Relaxed surfaces of Ni2PtGa (P4/mmm)

Miller indices refer to the conventional cell with roughly a = 3.7 Å, c = 3.7 Å. A slab's termination, or an adsorbate's site, needn't be the most stable one. Unless it was free, the lattice is the bulk crystal's, which may come from another functional.

A (111) slab (4 Ga, 8 Ni and 4 Pt atoms, net moment 4.9 μB), relaxed in r2SCAN:
16
Lattice="5.1782 0 0 2.5891 4.5384 0 0 0 20.5993" pbc="T T F"
Ga 2.589 0.021 7.029
Ni 1.322 2.232 7.197
Ni 3.856 2.232 7.197
Pt 2.589 4.527 7.162
Ni 1.302 0.797 9.247
Ni 3.876 0.797 9.247
Pt 5.178 3.079 9.236
Ga 2.589 3.069 9.265
Ga 5.178 1.576 11.334
Pt 2.589 1.566 11.363
Ni 3.891 3.849 11.352
Ni 6.465 3.849 11.352
Pt 5.178 0.119 13.437
Ni 3.911 2.414 13.402
Ni 6.445 2.414 13.402
Ga 2.589 0.086 13.57

A (111) slab with H added as an adsorbate (4 Ga, 1 H, 8 Ni and 4 Pt atoms, net moment 4.3 μB), relaxed in r2SCAN with the first 8 atoms held:
17
Lattice="5.1782 0 0 2.5891 4.5384 0 0 0 20.5993" pbc="T T F"
Ga 2.589 0.021 5.779
Ni 1.322 2.232 5.947
Ni 3.856 2.232 5.947
Pt 2.589 4.527 5.912
Ni 1.302 0.797 7.997
Ni 3.876 0.797 7.997
Ga 2.589 3.069 8.015
Pt 5.178 3.079 7.986
Pt 2.589 1.572 10.11
Ga 5.178 1.568 10.1
Ni 3.885 3.846 10.102
Ni 6.472 3.846 10.101
Pt 5.178 0.111 12.232
Ni 3.914 2.413 12.171
Ni 6.443 2.413 12.171
Ga 2.589 0.08 12.286
H 5.179 1.672 13.126

A (111) slab with H added as an adsorbate (4 Ga, 1 H, 8 Ni and 4 Pt atoms, net moment 4.5 μB), relaxed in r2SCAN with the first 8 atoms held:
17
Lattice="5.1782 0 0 2.5891 4.5384 0 0 0 20.5993" pbc="T T F"
Ga 2.589 0.021 5.779
Ni 1.322 2.232 5.947
Ni 3.856 2.232 5.947
Pt 2.589 4.527 5.912
Ni 1.302 0.797 7.997
Ni 3.876 0.797 7.997
Ga 2.589 3.069 8.015
Pt 5.178 3.079 7.986
Pt 2.589 1.567 10.099
Ga 5.178 1.584 10.103
Ni 3.881 3.852 10.094
Ni 6.475 3.852 10.094
Pt 5.178 0.14 12.242
Ni 3.937 2.377 12.186
Ni 6.42 2.377 12.186
Ga 2.589 0.073 12.295
H 2.589 3.047 12.943
